Relaxed structures: P-4m2 AlGaAs2(112) [zincblende (110)] on F-43m ErAuSn(110)

2 cells of AlGaAs2(112) on 3 of ErAuSn(110), with [11-1] along [1-1-2]; the film is strained by +1.4% and +1.2% in the plane and −0.6% along its normal. The learned potential PET-MAD placed the film on the substrate, for up to three pairs of terminations. DFT then relaxed up to 6 Å on each side of the interface, with the rest of the substrate held and the rest of the film rigid, and the same atoms of each slab alone.

The interface (22 Al, 44 As, 30 Au, 30 Er, 22 Ga and 30 Sn atoms), relaxed in r2SCAN+rVV10:
178
Lattice="4.6795 6.6178 0 -9.3589 6.6178 0 0 0 57.6" pbc="T T F"
Sn -7.021 6.569 6.911
Sn -2.341 6.569 6.911
Sn 2.338 6.569 6.911
Au -0.001 1.525 7.095
Er -2.343 3.335 7.119
Er 2.337 3.335 7.119
Au -4.681 8.143 7.095
Au -0.001 8.143 7.095
Er -2.343 9.952 7.119
Er 0 0.027 9.446
Er -4.679 6.645 9.446
Er 0 6.645 9.446
Sn -4.68 3.334 9.454
Sn 0 3.334 9.454
Au -7.019 4.988 9.479
Au -2.339 4.988 9.479
Au 2.34 4.988 9.479
Sn -4.68 9.952 9.454
Au 0 1.654 11.846
Er -2.34 3.309 11.846
Er 2.34 3.309 11.846
Sn -7.019 6.618 11.846
Sn -2.34 6.618 11.846
Sn 2.34 6.618 11.846
Au -4.679 8.272 11.846
Au 0 8.272 11.846
Er -2.34 9.927 11.846
Er 0 0 14.185
Sn -4.679 3.309 14.185
Sn 0 3.309 14.185
Au -7.019 4.963 14.185
Au -2.34 4.963 14.185
Au 2.34 4.963 14.185
Er -4.679 6.618 14.185
Er 0 6.618 14.185
Sn -4.679 9.927 14.185
Au 0 1.654 16.525
Er -2.34 3.309 16.525
Er 2.34 3.309 16.525
Sn -7.019 6.618 16.525
Sn -2.34 6.618 16.525
Sn 2.34 6.618 16.525
Au -4.679 8.272 16.525
Au 0 8.272 16.525
Er -2.34 9.927 16.525
Er 0 0 18.865
Sn -4.679 3.309 18.865
Sn 0 3.309 18.865
Au -7.019 4.963 18.865
Au -2.34 4.963 18.865
Au 2.34 4.963 18.865
Er -4.679 6.618 18.865
Er 0 6.618 18.865
Sn -4.679 9.927 18.865
Au 0 1.654 21.205
Er -2.34 3.309 21.205
Er 2.34 3.309 21.205
Sn -7.019 6.618 21.205
Sn -2.34 6.618 21.205
Sn 2.34 6.618 21.205
Au -4.679 8.272 21.205
Au 0 8.272 21.205
Er -2.34 9.927 21.205
Er 0 0 23.544
Sn -4.679 3.309 23.544
Sn 0 3.309 23.544
Au -7.019 4.963 23.544
Au -2.34 4.963 23.544
Au 2.34 4.963 23.544
Er -4.679 6.618 23.544
Er 0 6.618 23.544
Sn -4.679 9.927 23.544
Au -0.031 1.662 25.849
Er -2.406 3.315 25.896
Er 2.332 3.329 25.873
Sn -2.384 6.62 25.9
Sn -7.071 6.668 25.875
Sn 2.322 6.651 25.922
Au -0.033 8.225 25.871
Au -4.712 8.301 25.892
Er -2.37 9.939 25.862
Sn 0.007 3.487 27.981
Au -7.164 5.078 28.12
Sn -0.121 9.915 28.115
Au -2.487 5.008 28.214
Au 2.398 5.025 28.225
Er -4.796 6.69 28.251
Sn -4.66 10.067 28.302
Er -0.064 0.311 28.386
Er -0.118 6.693 28.372
As -1.981 1.527 30.403
As -3.882 8.475 30.412
Ga 0.303 2.607 30.543
Ga -3.449 5.692 30.507
Al -1.533 9.411 30.454
As -6.136 5.273 30.568
As 0.484 5.092 30.68
Al 2.802 5.752 30.805
As -7.554 8.434 32.403
Ga -5.163 9.176 32.436
Al -2.829 2.453 32.518
Al -7.469 5.978 32.484
As -0.532 8.428 32.534
As -5.073 11.624 32.549
As -2.757 4.952 32.677
Ga -0.521 5.983 32.726
As -1.631 1.731 34.522
Al 0.692 2.583 34.485
As -6.373 5.081 34.506
Al -4.051 5.881 34.544
Ga 3.057 5.887 34.521
As -4.034 8.347 34.485
Ga -1.71 9.222 34.531
As 0.739 5.053 34.579
Ga -2.836 2.587 36.509
As -2.828 5.062 36.506
Ga -7.516 5.896 36.509
Al -0.499 5.895 36.507
As -7.508 8.371 36.506
As -0.487 8.366 36.512
Al -5.179 9.203 36.507
As -5.167 11.675 36.512
As -1.661 1.742 38.5
Ga 0.669 2.581 38.498
As -6.341 5.051 38.5
As 0.677 5.056 38.495
Ga -4.01 5.89 38.498
Al 3.006 5.888 38.496
As -4.002 8.365 38.495
Al -1.674 9.197 38.496
Al -2.848 2.574 40.485
As -2.835 5.045 40.489
Al -7.527 5.882 40.485
Ga -0.505 5.883 40.487
As -7.515 8.354 40.489
As -0.497 8.359 40.484
Ga -5.185 9.192 40.487
As -5.176 11.667 40.484
As -1.671 1.735 42.472
Al 0.658 2.567 42.474
As -6.351 5.044 42.472
As 0.67 5.039 42.478
Al -4.022 5.876 42.474
Ga 3 5.877 42.476
As -4.01 8.348 42.478
Ga -1.679 9.186 42.476
Ga -2.853 2.562 44.465
As -2.845 5.037 44.461
Ga -7.533 5.871 44.465
Al -0.516 5.87 44.462
As -7.525 8.346 44.461
As -0.504 8.342 44.467
Al -5.196 9.179 44.462
As -5.184 11.651 44.467
Ga 0.637 2.572 46.438
Ga -4.043 5.881 46.438
Al 2.989 5.884 46.432
Al -1.69 9.192 46.432
As -1.703 1.743 46.475
As -6.382 5.052 46.475
As 0.653 5.055 46.454
As -4.026 8.364 46.454
As -2.835 5.029 48.435
As -7.514 8.337 48.435
As -0.491 8.344 48.419
As -5.171 11.653 48.419
Al -2.841 2.562 48.529
Al -7.52 5.871 48.529
Ga -0.507 5.864 48.504
Ga -5.186 9.173 48.504
Al 0.324 2.808 49.974
Al -4.356 6.117 49.974
Ga 2.649 6.104 49.963
Ga -2.03 9.412 49.963
As -1.798 1.813 50.626
As -6.477 5.122 50.626
As 0.521 5.143 50.635
As -4.159 8.452 50.635

The strained slab of P-4m2 AlGaAs2(112) [zincblende (110)] alone (22 Al, 44 As and 22 Ga atoms), relaxed in r2SCAN+rVV10:
88
Lattice="4.6795 6.6178 0 -9.3589 6.6178 0 0 0 33.6" pbc="T T F"
As -1.905 1.871 6.649
As -6.584 5.18 6.65
As 0.411 5.193 6.645
As -4.269 8.502 6.645
Ga 0.213 2.865 7.318
Ga -4.466 6.173 7.318
Al 2.54 6.162 7.325
Al -2.139 9.471 7.326
Al -2.949 2.607 8.753
Al -7.629 5.916 8.753
Ga -0.612 5.923 8.774
Ga -5.292 9.232 8.774
As -2.942 5.083 8.859
As -7.621 8.392 8.859
As -0.601 8.397 8.853
As -5.281 11.706 8.853
As -1.802 1.809 10.81
Al 0.537 2.626 10.849
As -6.482 5.118 10.81
As 0.541 5.103 10.821
Al -4.142 5.935 10.849
As -4.138 8.412 10.821
Ga 2.876 5.944 10.853
Ga -1.803 9.253 10.853
Ga -2.96 2.629 12.822
As -2.952 5.104 12.819
Ga -7.639 5.938 12.822
Al -0.623 5.937 12.82
As -7.631 8.413 12.819
As -0.611 8.408 12.824
Al -5.302 9.246 12.82
As -5.29 11.717 12.824
As -1.785 1.785 14.813
Ga 0.546 2.623 14.811
As -6.464 5.093 14.813
As 0.554 5.098 14.808
Ga -4.134 5.932 14.811
Al 2.882 5.931 14.809
As -4.126 8.407 14.808
Al -1.797 9.24 14.809
Al -2.971 2.616 16.797
As -2.959 5.087 16.802
Al -7.651 5.925 16.797
Ga -0.629 5.926 16.8
As -7.638 8.396 16.802
As -0.62 8.401 16.797
Ga -5.308 9.235 16.8
As -5.3 11.71 16.797
As -1.795 1.777 18.785
Al 0.534 2.61 18.786
As -6.474 5.086 18.785
As 0.546 5.081 18.791
Al -4.145 5.919 18.786
Ga 2.877 5.92 18.789
As -4.133 8.39 18.791
Ga -1.803 9.229 18.789
Ga -2.977 2.605 20.777
As -2.969 5.08 20.774
Ga -7.656 5.914 20.777
Al -0.64 5.913 20.775
As -7.648 8.389 20.774
As -0.628 8.384 20.78
Al -5.319 9.222 20.775
As -5.307 11.693 20.78
Al 2.866 5.926 22.745
Al -1.814 9.235 22.745
As -1.826 1.785 22.788
Ga 0.513 2.615 22.751
As -6.506 5.094 22.788
As 0.53 5.098 22.767
Ga -4.166 5.924 22.751
As -4.149 8.406 22.767
As -2.959 5.071 24.748
As -7.638 8.38 24.748
As -0.615 8.387 24.732
As -5.294 11.696 24.732
Al -2.964 2.605 24.842
Al -7.644 5.913 24.842
Ga -0.63 5.907 24.817
Ga -5.31 9.215 24.817
Al 0.2 2.851 26.287
Ga 2.526 6.146 26.275
Al -4.479 6.16 26.287
Ga -2.154 9.455 26.275
As -1.921 1.856 26.939
As -6.601 5.164 26.939
As 0.397 5.186 26.948
As -4.282 8.495 26.948
